Relaxed point defects in ZnSb (Pbca)

Each is one defect in a periodic cell, named by the atoms that it adds and removes. Nearby atoms may have rearranged, and its site needn't be the most stable one. Unless it was free, the lattice is the bulk crystal's, which may come from another functional.

Sb in place of one Zn atom (Sb25Zn23, charge +1), loosely relaxed in r2SCAN:
48
Lattice="6.2194 7.7295 0 6.2194 0 8.1379 6.2194 -7.7295 -8.1379" pbc="T T T"
Zn 9.101 -3.23 -7.107
Sb 6.521 -6.838 -7.011
Zn 12.13 -3.172 -5.084
Zn 6.027 -3.035 -5.06
Zn 9.575 0.784 -5.074
Sb 7.112 -0.665 -4.956
Sb 8.416 -4.58 -4.913
Sb 13.447 -0.907 -4.703
Sb 4.028 -3.267 -3.213
Sb 10.218 -3.239 -3.174
Sb 11.612 0.626 -3.196
Zn 9.129 -0.823 -3.059
Zn 6.46 -4.699 -3.001
Zn 15.455 -0.801 -2.846
Zn 5.926 -0.766 -1.111
Sb 2.293 0.604 -1.062
Zn 9.472 -4.563 -0.984
Zn 12.152 -0.777 -1.022
Sb 8.413 0.674 -0.976
Zn 9.562 3.065 -1.042
Sb 7.026 -3.172 -0.873
Sb 7.097 4.529 -0.877
Sb 13.313 -3.146 -0.843
Sb 14.687 0.718 -0.828
Sb 10.167 -0.57 0.843
Sb 11.378 -4.235 0.897
Sb 16.45 -0.674 0.894
Sb 3.996 -0.625 0.851
Sb 5.364 3.162 0.875
Sb 11.53 3.191 0.882
Zn 6.49 0.736 0.984
Zn 9.095 4.696 1.038
Zn 8.875 -2.86 1.073
Zn 12.711 0.807 1.056
Zn 9.574 0.858 2.989
Zn 12.167 4.66 3.006
Sb 7.126 -0.7 3.129
Zn 3.322 0.731 3.052
Sb 8.45 3.224 3.196
Sb 14.676 3.183 3.151
Sb 5.388 0.697 4.876
Sb 11.55 0.703 4.884
Zn 9.182 -0.878 4.951
Sb 10.262 4.507 4.968
Zn 12.769 3.066 5.097
Zn 6.534 3.079 5.179
Zn 12.102 6.831 6.913
Zn 9.635 2.992 7.043

Sb in place of one Zn atom (Sb25Zn23, charge -1), loosely relaxed in r2SCAN:
48
Lattice="6.2194 7.7295 0 6.2194 0 8.1379 6.2194 -7.7295 -8.1379" pbc="T T T"
Sb 6.944 -6.738 -7.182
Zn 8.733 -3.099 -7.007
Zn 6.011 -3.055 -5.189
Zn 9.656 0.803 -5.16
Zn 12.022 -3.079 -5.061
Sb 7.142 -0.676 -4.995
Sb 8.437 -4.649 -4.879
Sb 13.413 -0.86 -4.83
Sb 4.037 -3.283 -3.235
Sb 11.603 0.614 -3.23
Zn 6.448 -4.701 -3.05
Sb 10.145 -3.215 -3.119
Zn 9.114 -0.767 -3.093
Zn 15.392 -0.799 -2.953
Sb 2.624 0.696 -1.159
Zn 12.156 -0.867 -1.078
Zn 6.02 -0.758 -1.086
Zn 9.392 -4.658 -1.003
Sb 8.427 0.702 -0.962
Zn 9.5 3.139 -1.028
Sb 13.223 -3.289 -0.907
Sb 7.002 -3.199 -0.876
Sb 14.627 0.588 -0.837
Sb 7.092 4.642 -0.85
Sb 10.168 -0.612 0.818
Sb 11.304 -4.43 0.868
Sb 4.097 -0.607 0.867
Sb 5.386 3.218 0.913
Sb 11.5 3.182 0.887
Zn 8.913 -2.935 1.017
Sb 16.232 -0.854 0.98
Zn 6.544 0.832 1.03
Zn 12.641 0.771 1.025
Zn 9.08 4.743 1.068
Zn 9.619 0.847 2.985
Zn 12.167 4.65 3.009
Sb 7.131 -0.708 3.145
Zn 3.5 0.775 3.099
Sb 8.446 3.208 3.198
Sb 14.651 3.161 3.157
Zn 9.167 -0.916 4.915
Sb 11.557 0.686 4.921
Sb 10.251 4.544 4.936
Sb 5.446 0.586 5.022
Zn 6.444 3.026 5.069
Zn 12.731 3.08 5.161
Zn 9.763 3.128 7.115
Zn 12.068 7.032 7.38
